Relaxed structures: Fm-3m Pt(110) on P63mc CdBr2(0001) [4H polytype]

5 cells of Pt(110) on 4 of CdBr2(0001), with [001] along [11-20]; the film is strained by +1.4% and −0.7% in the plane and −0.3% along its normal. The learned potential PET-MAD placed the film on the substrate, for up to three pairs of terminations. DFT then relaxed up to 6 Å on each side of the interface, with the rest of the substrate held and the rest of the film rigid, and the same atoms of each slab alone.

The interface (Br32Cd16Pt45), relaxed in r2SCAN+rVV10:
93
Lattice="3.99 0 0 0 13.8216 0 0 0 50.4" pbc="T T F"
Br 0 2.3 7.56
Br 1.995 5.755 7.56
Br 0 9.21 7.56
Br 1.995 12.666 7.56
Cd 1.996 1.148 9.121
Cd 0.001 4.603 9.121
Cd 1.996 8.059 9.121
Cd 0.001 11.514 9.121
Br 1.995 3.451 10.681
Br 0 6.907 10.681
Br 1.995 10.362 10.681
Br 0 13.818 10.681
Br 1.995 1.152 13.824
Br 0 4.607 13.824
Br 1.995 8.063 13.824
Br 0 11.518 13.824
Cd 0 2.304 15.395
Cd 1.995 5.759 15.395
Cd 0 9.214 15.395
Cd 1.995 12.67 15.395
Br 0 0 16.965
Br 1.995 3.455 16.965
Br 0 6.911 16.965
Br 1.995 10.366 16.965
Br 0 2.304 20.13
Br 1.995 5.759 20.13
Br 0 9.214 20.13
Br 1.995 12.67 20.13
Cd 1.995 1.152 21.701
Cd 0 4.607 21.701
Cd 1.995 8.063 21.701
Cd 0 11.518 21.701
Br 0 0 23.271
Br 1.995 3.455 23.271
Br 0 6.911 23.271
Br 1.995 10.366 23.271
Br 1.98 1.113 26.338
Br 0.028 4.57 26.401
Br 2.02 8.05 26.363
Br 0.017 11.486 26.357
Cd 0.001 2.239 27.915
Cd 0.03 9.186 27.917
Cd 1.983 12.654 27.903
Cd 2.033 5.741 27.954
Br 2.025 3.346 29.523
Br 0.039 6.908 29.499
Br 2.07 10.406 29.523
Br 3.92 13.78 29.531
Pt 2.77 10.895 32.043
Pt 2.787 13.694 32.043
Pt 2.764 2.666 32.05
Pt 2.775 5.415 32.114
Pt 2.772 8.136 32.098
Pt 0.78 1.256 33.228
Pt 0.779 9.526 33.249
Pt 0.782 12.304 33.225
Pt 0.778 4.025 33.26
Pt 0.779 6.776 33.279
Pt 2.786 2.616 34.696
Pt 2.787 10.931 34.684
Pt 2.765 13.683 34.699
Pt 2.776 5.388 34.761
Pt 2.773 8.164 34.75
Pt 0.783 1.236 36.066
Pt 0.786 3.992 36.076
Pt 0.782 6.776 36.087
Pt 0.785 9.555 36.073
Pt 0.783 12.305 36.064
Pt 2.78 2.627 37.456
Pt 2.78 5.391 37.456
Pt 2.78 8.155 37.456
Pt 2.78 10.919 37.456
Pt 2.78 13.684 37.456
Pt 0.785 1.243 38.814
Pt 0.785 4.008 38.814
Pt 0.785 6.772 38.814
Pt 0.785 9.536 38.814
Pt 0.785 12.301 38.814
Pt 2.781 2.625 40.185
Pt 2.781 5.389 40.185
Pt 2.781 8.154 40.185
Pt 2.781 10.918 40.185
Pt 2.781 13.682 40.185
Pt 0.791 1.24 41.692
Pt 0.791 4.004 41.692
Pt 0.791 6.769 41.692
Pt 0.791 9.533 41.692
Pt 0.791 12.297 41.692
Pt 2.787 2.62 42.846
Pt 2.787 5.385 42.846
Pt 2.787 8.149 42.846
Pt 2.787 10.914 42.846
Pt 2.787 13.678 42.846

The strained slab of Fm-3m Pt(110) alone (Pt45), relaxed in r2SCAN+rVV10:
45
Lattice="3.99 0 0 0 13.8216 0 0 0 24" pbc="T T F"
Pt 2.791 2.624 6.638
Pt 2.79 5.388 6.639
Pt 2.79 8.152 6.638
Pt 2.791 10.917 6.639
Pt 2.79 13.681 6.638
Pt 0.795 1.242 7.778
Pt 0.795 4.006 7.778
Pt 0.795 6.771 7.778
Pt 0.795 9.535 7.778
Pt 0.795 12.3 7.779
Pt 2.787 2.626 9.286
Pt 2.787 5.391 9.286
Pt 2.787 8.155 9.286
Pt 2.787 10.919 9.286
Pt 2.787 13.684 9.286
Pt 0.791 1.245 10.619
Pt 0.791 4.01 10.62
Pt 0.791 6.774 10.619
Pt 0.791 9.538 10.619
Pt 0.791 12.303 10.62
Pt 2.786 2.629 12.007
Pt 2.786 5.393 12.007
Pt 2.786 8.157 12.007
Pt 2.786 10.922 12.007
Pt 2.786 13.686 12.007
Pt 0.791 1.246 13.365
Pt 0.791 4.01 13.365
Pt 0.791 6.774 13.365
Pt 0.791 9.539 13.365
Pt 0.791 12.303 13.365
Pt 2.788 2.627 14.736
Pt 2.788 5.391 14.736
Pt 2.788 8.156 14.736
Pt 2.788 10.92 14.736
Pt 2.788 13.684 14.736
Pt 0.797 1.242 16.244
Pt 0.797 4.006 16.244
Pt 0.797 6.771 16.244
Pt 0.797 9.535 16.244
Pt 0.797 12.299 16.244
Pt 2.794 2.623 17.398
Pt 2.794 5.387 17.398
Pt 2.794 8.151 17.398
Pt 2.794 10.916 17.398
Pt 2.794 13.68 17.398
